Relaxed crystal structures

ZrMoC2 (P63/mmc), relaxed in r2SCAN:
{"group": "P6_3/mmc", "cell": {"a": 3.169, "c": 21.107}, "sites": [["Mo", "2a", 0, 0, 0], ["Mo", "2c", "1/3", "2/3", 0.25], ["Zr", "4f", "1/3", "2/3", 0.6243], ["C", "4f", "1/3", "2/3", 0.0587], ["C", "4e", 0, 0, 0.1911]]}

ZrTi2Mo (Fm-3m), relaxed in r2SCAN:
{"group": "Fm-3m", "cell": {"a": 6.59}, "sites": [["Zr", "4a", 0, 0, 0], ["Mo", "4b", 0.5, 0.5, 0.5], ["Ti", "8c", 0.25, 0.25, 0.25]]}

ZrMoC2 (R3m), relaxed in r2SCAN:
{"group": "R3m", "cell": {"a": 3.165, "c": 32.141}, "sites": [["Mo", "3a", 0, 0, 0], ["Mo", "3a", 0, 0, 0.4977], ["Zr", "3a", 0, 0, 0.7471], ["Zr", "3a", 0, 0, 0.9113], ["C", "3a", 0, 0, 0.3711], ["C", "3a", 0, 0, 0.1252], ["C", "3a", 0, 0, 0.2025], ["C", "3a", 0, 0, 0.6258]]}

Zr2NbReC4 (P63/mmc), relaxed in r2SCAN:
{"group": "P6_3/mmc", "cell": {"a": 3.182, "c": 21.256}, "sites": [["Nb", "2a", 0, 0, 0], ["Re", "2c", "1/3", "2/3", 0.25], ["Zr", "4f", "1/3", "2/3", 0.6239], ["C", "4f", "1/3", "2/3", 0.0616], ["C", "4e", 0, 0, 0.1945]]}

ZrMoC2 (R-3m), relaxed in PBEsol:
{"group": "R-3m", "cell": {"a": 3.14, "c": 47.249}, "sites": [["Mo", "3a", 0, 0, 0], ["Mo", "6c", 0, 0, 0.7776], ["Zr", "6c", 0, 0, 0.3885], ["Zr", "3b", 0, 0, 0.5], ["C", "6c", 0, 0, 0.6927], ["C", "6c", 0, 0, 0.085], ["C", "6c", 0, 0, 0.1371]]}

ZrNb2Sn (P42/mmc), relaxed in r2SCAN:
{"group": "P4_2/mmc", "cell": {"a": 5.419, "c": 5.381}, "sites": [["Zr", "2e", 0, 0, 0.25], ["Sn", "2c", 0, 0.5, 0], ["Nb", "4k", 0.2555, 0.5, 0.5]]}

Zr2Mo2GeC3 (P63/mmc), relaxed in r2SCAN:
{"group": "P6_3/mmc", "cell": {"a": 3.232, "c": 23.057}, "sites": [["Zr", "4f", "1/3", "2/3", 0.0596], ["Mo", "4e", 0, 0, 0.1687], ["Ge", "2c", "1/3", "2/3", 0.25], ["C", "2a", 0, 0, 0], ["C", "4f", "1/3", "2/3", 0.6209]]}

Zr2Mo2SiC3 (P63/mmc), relaxed in PBEsol:
{"group": "P6_3/mmc", "cell": {"a": 3.192, "c": 22.671}, "sites": [["Zr", "4f", "1/3", "2/3", 0.0606], ["Mo", "4e", 0, 0, 0.1719], ["Si", "2c", "1/3", "2/3", 0.25], ["C", "2a", 0, 0, 0], ["C", "4f", "1/3", "2/3", 0.6221]]}

Zr3Mo3GeC5 (R3m), relaxed in PBEsol:
{"group": "R3m", "cell": {"a": 3.166, "c": 50.655}, "sites": [["Ge", "3a", 0, 0, 0], ["Mo", "3a", 0, 0, 0.7046], ["Mo", "3a", 0, 0, 0.473], ["Mo", "3a", 0, 0, 0.6287], ["Zr", "3a", 0, 0, 0.0878], ["Zr", "3a", 0, 0, 0.1912], ["Zr", "3a", 0, 0, 0.9124], ["C", "3a", 0, 0, 0.3935], ["C", "3a", 0, 0, 0.7822], ["C", "3a", 0, 0, 0.8303], ["C", "3a", 0, 0, 0.5517], ["C", "3a", 0, 0, 0.2735]]}

Zr3Mo3SiC5 (R3m), relaxed in r2SCAN:
{"group": "R3m", "cell": {"a": 3.196, "c": 50.124}, "sites": [["Si", "3a", 0, 0, 0], ["Mo", "3a", 0, 0, 0.7018], ["Mo", "3a", 0, 0, 0.4725], ["Mo", "3a", 0, 0, 0.6314], ["Zr", "3a", 0, 0, 0.0865], ["Zr", "3a", 0, 0, 0.1916], ["Zr", "3a", 0, 0, 0.9137], ["C", "3a", 0, 0, 0.3919], ["C", "3a", 0, 0, 0.7811], ["C", "3a", 0, 0, 0.8304], ["C", "3a", 0, 0, 0.5525], ["C", "3a", 0, 0, 0.2751]]}

ZrMoGeC (P-6m2), relaxed in PBEsol:
{"group": "P-6m2", "cell": {"a": 3.218, "c": 12.836}, "sites": [["Ge", "1a", 0, 0, 0], ["Ge", "1d", "1/3", "2/3", 0.5], ["Mo", "2h", "1/3", "2/3", 0.1465], ["C", "2i", "2/3", "1/3", 0.2296], ["Zr", "2g", 0, 0, 0.3304]]}

Zr4Mo4Ge3C5 (P-3m1), relaxed in PBEsol:
{"group": "P-3m1", "cell": {"a": 3.208, "c": 24.391}, "sites": [["C", "1a", 0, 0, 0], ["Zr", "2d", "1/3", "2/3", 0.0559], ["C", "2d", "1/3", "2/3", 0.8864], ["Mo", "2c", 0, 0, 0.1581], ["Ge", "2d", "1/3", "2/3", 0.2355], ["Mo", "2c", 0, 0, 0.3134], ["C", "2d", "1/3", "2/3", 0.6429], ["Zr", "2d", "1/3", "2/3", 0.41], ["Ge", "1b", 0, 0, 0.5]]}

Zr4Mo4GeSiC6 (P-6m2), relaxed in r2SCAN:
{"group": "P-6m2", "cell": {"a": 3.229, "c": 22.868}, "sites": [["Ge", "1a", 0, 0, 0], ["Mo", "2h", "1/3", "2/3", 0.0818], ["C", "2i", "2/3", "1/3", 0.1301], ["Zr", "2g", 0, 0, 0.1917], ["C", "2h", "1/3", "2/3", 0.2521], ["Zr", "2i", "2/3", "1/3", 0.3123], ["C", "2g", 0, 0, 0.3735], ["Mo", "2h", "1/3", "2/3", 0.4235], ["Si", "1f", "2/3", "1/3", 0.5]]}

Zr3Mo3SiC5 (P63mc), relaxed in r2SCAN:
{"group": "P6_3mc", "cell": {"a": 3.164, "c": 34.107}, "sites": [["Si", "2b", "1/3", "2/3", 0], ["Mo", "2b", "1/3", "2/3", 0.5536], ["Mo", "2a", 0, 0, 0.2072], ["Mo", "2b", "1/3", "2/3", 0.8628], ["Zr", "2b", "1/3", "2/3", 0.1287], ["Zr", "2b", "1/3", "2/3", 0.2842], ["Zr", "2b", "1/3", "2/3", 0.4386], ["C", "2a", 0, 0, 0.0876], ["C", "2b", "1/3", "2/3", 0.6704], ["C", "2b", "1/3", "2/3", 0.7436], ["C", "2a", 0, 0, 0.3257], ["C", "2a", 0, 0, 0.3989]]}

Zr3SiC2 (P63/mmc), no spin, relaxed in r2SCAN:
{"group": "P6_3/mmc", "cell": {"a": 3.345, "c": 18.839}, "sites": [["Zr", "2a", 0, 0, 0], ["Zr", "4f", "1/3", "2/3", 0.1387], ["Si", "2b", 0, 0, 0.25], ["C", "4f", "1/3", "2/3", 0.5743]]}
